Relaxed structures: Fm-3m LiF(100) on I41/amd SrCu2O2(101)

8 cells of LiF(100) on 2 of SrCu2O2(101), with [03-1] along [1-1-1]; the film is strained by +0.1% and −3.4% in the plane and +1.3% along its normal. The learned potential PET-MAD placed the film on the substrate, for up to three pairs of terminations. DFT then relaxed up to 6 Å on each side of the interface, with the rest of the substrate held and the rest of the film rigid, and the same atoms of each slab alone.

The interface (32 Cu, 72 F, 72 Li, 32 O and 16 Sr atoms), relaxed in r2SCAN+rVV10:
224
Lattice="2.7091 5.6133 0 -8.1273 5.6133 0 0 0 50.4" pbc="T T F"
O -5.404 5.198 7.039
Sr -2.506 5.22 7.113
Sr 2.47 5.197 7.144
O -0.014 5.236 7.156
Cu -2.707 9.008 7.402
O -2.71 3.354 8.564
O -5.415 8.912 8.562
Cu -4.105 7.657 8.809
Cu -1.287 7.694 8.805
Cu -1.373 2.161 8.863
Cu -0.017 4.924 8.912
Cu -5.417 5.291 8.885
Cu -6.743 7.701 8.864
O -0.027 0.99 9.246
O -2.678 6.592 9.256
Sr -2.722 4.644 10.694
O 0 4.635 10.733
O -5.419 4.697 10.675
Sr -5.41 10.261 10.68
Cu -5.411 6.414 11.273
Cu -0.006 6.375 11.278
Sr -0.009 2.509 11.833
Sr -2.705 8.15 11.837
O -2.732 2.499 11.852
O -5.394 8.142 11.863
O 0 0.395 13.037
O -2.709 6.008 13.037
Cu -2.709 2.114 13.636
Cu -6.773 4.92 13.636
Cu -4.064 4.92 13.636
Cu -1.355 4.92 13.636
Cu 1.355 4.92 13.636
Cu -5.418 7.727 13.636
O -5.418 3.832 14.236
O 0 3.832 14.236
Sr 0 1.691 15.416
O -5.418 7.293 15.422
Sr -2.709 7.304 15.416
O 0 7.293 15.422
Cu -2.709 3.421 16.009
Cu -5.418 9.034 16.009
Sr -5.418 5.151 16.602
O -2.709 5.163 16.596
Sr 0 5.151 16.602
O -5.418 10.776 16.596
O 0 3.01 17.782
O -2.709 8.623 17.782
Cu -1.355 1.922 18.382
Cu -2.709 4.729 18.382
Cu -6.773 7.535 18.382
Cu -4.064 7.535 18.382
Cu -1.355 7.535 18.382
Cu -5.418 10.342 18.382
O -5.418 6.447 18.981
O 0 6.447 18.981
Sr -5.417 4.307 20.173
O -2.73 4.296 20.153
Sr 0.008 4.334 20.181
O -5.395 9.96 20.169
Cu 0.014 0.472 20.732
Cu -2.712 6.042 20.675
Sr -2.713 2.178 21.331
O 0.004 2.21 21.279
Sr -5.399 7.818 21.309
O -2.696 7.751 21.291
O -5.434 5.816 22.673
O 0.013 5.778 22.714
Cu -2.693 7.045 23.033
Cu 0.023 1.889 23.086
Cu 1.356 4.628 23.164
Cu -4.034 4.745 23.182
Cu -1.38 4.683 23.167
Cu -6.837 4.75 23.17
O -2.733 3.508 23.507
O -5.398 9.101 23.499
Cu -2.745 8.949 24.439
O 0.032 1.507 24.834
O -2.722 7.149 24.884
Sr -5.584 7.157 24.87
Sr 0.22 7.165 24.859
Li 0.055 1.494 26.699
Li -2.65 7.082 26.753
F -1.228 5.715 27.149
F -6.628 8.487 27.132
F -3.935 2.868 27.195
F -1.343 2.868 27.159
Li 0.074 4.236 27.194
Li -5.334 4.255 27.249
Li -2.64 4.352 27.205
F -6.636 5.746 27.156
F -4.032 5.72 27.216
F 1.369 5.727 27.154
F -4.032 8.501 27.236
Li -5.332 9.979 27.185
Li -5.303 7.111 27.595
Li 0.048 7.095 27.587
F -2.627 4.291 29.247
F 0.078 4.303 29.227
F -5.345 9.919 29.238
F 0.077 1.499 29.306
Li -4.02 2.899 29.282
Li -1.246 2.898 29.264
Li 1.401 2.904 29.268
F -5.34 4.313 29.258
Li -6.732 5.71 29.267
Li -3.948 5.7 29.283
Li -1.312 5.694 29.277
Li 1.466 5.703 29.26
F -2.627 7.104 29.321
Li -3.954 8.52 29.276
F -5.344 7.112 29.365
F 0.077 7.101 29.358
Li 0.077 1.496 31.296
F -3.986 2.907 31.307
F -1.273 2.908 31.303
Li -5.342 4.308 31.312
Li -2.63 4.296 31.316
Li 0.079 4.305 31.313
F -6.698 5.7 31.307
F -3.982 5.697 31.308
F -1.276 5.694 31.306
F 1.434 5.697 31.303
Li -5.343 7.11 31.318
Li -2.631 7.109 31.302
Li 0.079 7.106 31.316
F -6.697 8.524 31.303
F -3.984 8.523 31.305
Li -5.34 9.915 31.311
F 0.079 1.497 33.323
Li -3.985 2.9 33.323
Li -1.276 2.9 33.323
F -5.34 4.304 33.323
F -2.63 4.303 33.323
F 0.079 4.303 33.323
Li -6.694 5.707 33.323
Li -3.985 5.707 33.323
Li -1.276 5.707 33.323
Li 1.433 5.707 33.323
F -5.34 7.11 33.323
F -2.63 7.11 33.323
F 0.079 7.11 33.323
Li -6.694 8.514 33.323
Li -3.985 8.514 33.323
F -5.339 9.917 33.323
Li 0.079 1.497 35.332
F -3.985 2.9 35.332
F -1.276 2.9 35.332
Li -5.34 4.304 35.332
Li -2.63 4.303 35.332
Li 0.079 4.303 35.332
F -6.694 5.707 35.332
F -3.985 5.707 35.332
F -1.276 5.707 35.332
F 1.433 5.707 35.332
Li -5.34 7.11 35.332
Li -2.63 7.11 35.332
Li 0.079 7.11 35.332
F -6.694 8.514 35.332
F -3.985 8.514 35.332
Li -5.339 9.917 35.332
F 0.079 1.497 37.342
Li -3.985 2.9 37.342
Li -1.276 2.9 37.342
F -5.34 4.304 37.342
F -2.63 4.303 37.342
F 0.079 4.303 37.342
Li -6.694 5.707 37.342
Li -3.985 5.707 37.342
Li -1.276 5.707 37.342
Li 1.433 5.707 37.342
F -5.34 7.11 37.342
F -2.63 7.11 37.342
F 0.079 7.11 37.342
Li -6.694 8.514 37.342
Li -3.985 8.514 37.342
F -5.339 9.917 37.342
Li 0.079 1.497 39.352
F -3.985 2.9 39.352
F -1.276 2.9 39.352
Li -5.34 4.304 39.352
Li -2.63 4.303 39.352
Li 0.079 4.303 39.352
F -6.694 5.707 39.352
F -3.985 5.707 39.352
F -1.276 5.707 39.352
F 1.433 5.707 39.352
Li -5.34 7.11 39.352
Li -2.63 7.11 39.352
Li 0.079 7.11 39.352
F -6.694 8.514 39.352
F -3.985 8.514 39.352
Li -5.339 9.917 39.352
F 0.082 1.496 41.364
Li -3.981 2.901 41.371
Li -1.272 2.901 41.371
F -5.336 4.303 41.364
F -2.627 4.303 41.364
F 0.082 4.303 41.364
Li -6.69 5.708 41.371
Li -3.981 5.708 41.371
Li -1.272 5.708 41.371
Li 1.437 5.708 41.371
F -5.336 7.11 41.364
F -2.627 7.11 41.364
F 0.082 7.11 41.364
Li -6.69 8.514 41.371
Li -3.981 8.514 41.371
F -5.336 9.916 41.364
Li 0.082 1.495 43.326
Li -5.337 4.301 43.326
Li -2.628 4.301 43.326
Li 0.082 4.301 43.326
Li -5.337 7.108 43.326
Li -2.628 7.108 43.326
Li 0.082 7.108 43.326
Li -5.337 9.915 43.326
F -3.98 2.9 43.409
F -1.271 2.9 43.409
F -6.689 5.706 43.409
F -3.98 5.706 43.409
F -1.271 5.706 43.409
F 1.438 5.706 43.409
F -6.689 8.513 43.409
F -3.98 8.513 43.409

The strained slab of Fm-3m LiF(100) alone (72 F and 72 Li atoms), relaxed in r2SCAN+rVV10:
144
Lattice="2.7091 5.6133 0 -8.1273 5.6133 0 0 0 30.24" pbc="T T F"
Li 0.084 1.499 7.116
F -3.978 2.903 7.056
F -1.269 2.903 7.056
Li -5.333 4.306 7.115
Li -2.623 4.306 7.115
Li 0.086 4.306 7.116
F -6.687 5.71 7.056
F -3.978 5.71 7.056
F -1.269 5.71 7.057
F 1.44 5.71 7.056
Li -5.333 7.113 7.116
Li -2.624 7.113 7.115
Li 0.086 7.113 7.116
F -6.687 8.517 7.057
F -3.978 8.517 7.056
Li -5.332 9.92 7.115
F 0.085 1.5 9.089
Li -3.979 2.904 9.078
Li -1.27 2.903 9.079
F -5.333 4.307 9.089
F -2.624 4.307 9.089
F 0.086 4.307 9.089
Li -6.688 5.709 9.078
Li -3.979 5.71 9.077
Li -1.27 5.71 9.075
Li 1.439 5.709 9.079
F -5.333 7.113 9.089
F -2.624 7.114 9.089
F 0.085 7.113 9.089
Li -6.686 8.516 9.074
Li -3.978 8.517 9.078
F -5.333 9.92 9.089
Li 0.084 1.502 11.098
F -3.979 2.904 11.099
F -1.27 2.904 11.099
Li -5.335 4.307 11.1
Li -2.625 4.308 11.099
Li 0.084 4.307 11.099
F -6.688 5.71 11.099
F -3.979 5.711 11.099
F -1.27 5.71 11.1
F 1.439 5.711 11.099
Li -5.335 7.113 11.1
Li -2.626 7.114 11.099
Li 0.083 7.113 11.099
F -6.688 8.517 11.1
F -3.979 8.517 11.099
Li -5.335 9.919 11.099
F 0.083 1.501 13.111
Li -3.981 2.905 13.111
Li -1.271 2.905 13.111
F -5.335 4.308 13.111
F -2.626 4.308 13.111
F 0.083 4.308 13.111
Li -6.69 5.711 13.111
Li -3.981 5.711 13.111
Li -1.272 5.711 13.111
Li 1.438 5.711 13.111
F -5.335 7.114 13.111
F -2.626 7.115 13.111
F 0.083 7.114 13.111
Li -6.69 8.518 13.111
Li -3.981 8.518 13.111
F -5.335 9.921 13.111
Li 0.083 1.501 15.121
F -3.981 2.905 15.121
F -1.271 2.905 15.121
Li -5.335 4.308 15.121
Li -2.626 4.308 15.121
Li 0.083 4.308 15.121
F -6.69 5.711 15.121
F -3.981 5.711 15.121
F -1.272 5.711 15.121
F 1.438 5.711 15.121
Li -5.335 7.114 15.121
Li -2.626 7.115 15.121
Li 0.083 7.114 15.121
F -6.69 8.518 15.121
F -3.981 8.518 15.121
Li -5.335 9.921 15.121
F 0.083 1.501 17.13
Li -3.981 2.905 17.13
Li -1.271 2.905 17.13
F -5.335 4.308 17.13
F -2.626 4.308 17.13
F 0.083 4.308 17.13
Li -6.69 5.711 17.13
Li -3.981 5.711 17.13
Li -1.272 5.711 17.13
Li 1.438 5.711 17.13
F -5.335 7.114 17.13
F -2.626 7.115 17.13
F 0.083 7.114 17.13
Li -6.69 8.518 17.13
Li -3.981 8.518 17.13
F -5.335 9.921 17.13
Li 0.083 1.501 19.14
F -3.981 2.905 19.14
F -1.271 2.905 19.14
Li -5.335 4.308 19.14
Li -2.626 4.308 19.14
Li 0.083 4.308 19.14
F -6.69 5.711 19.14
F -3.981 5.711 19.14
F -1.272 5.711 19.14
F 1.438 5.711 19.14
Li -5.335 7.114 19.14
Li -2.626 7.115 19.14
Li 0.083 7.114 19.14
F -6.69 8.518 19.14
F -3.981 8.518 19.14
Li -5.335 9.921 19.14
F 0.086 1.501 21.152
Li -3.977 2.905 21.159
Li -1.268 2.905 21.159
F -5.332 4.308 21.152
F -2.623 4.308 21.152
F 0.086 4.308 21.152
Li -6.686 5.712 21.159
Li -3.977 5.712 21.159
Li -1.268 5.712 21.159
Li 1.442 5.712 21.159
F -5.332 7.114 21.152
F -2.623 7.114 21.152
F 0.086 7.114 21.152
Li -6.686 8.519 21.159
Li -3.977 8.519 21.159
F -5.332 9.921 21.152
Li 0.086 1.499 23.114
Li -5.332 4.306 23.114
Li -2.623 4.306 23.114
Li 0.086 4.306 23.114
Li -5.332 7.113 23.114
Li -2.623 7.113 23.114
Li 0.086 7.112 23.114
Li -5.332 9.919 23.114
F -3.976 2.904 23.197
F -1.267 2.904 23.197
F -6.685 5.711 23.197
F -3.976 5.711 23.197
F -1.267 5.711 23.197
F 1.442 5.711 23.197
F -6.685 8.518 23.197
F -3.976 8.518 23.197
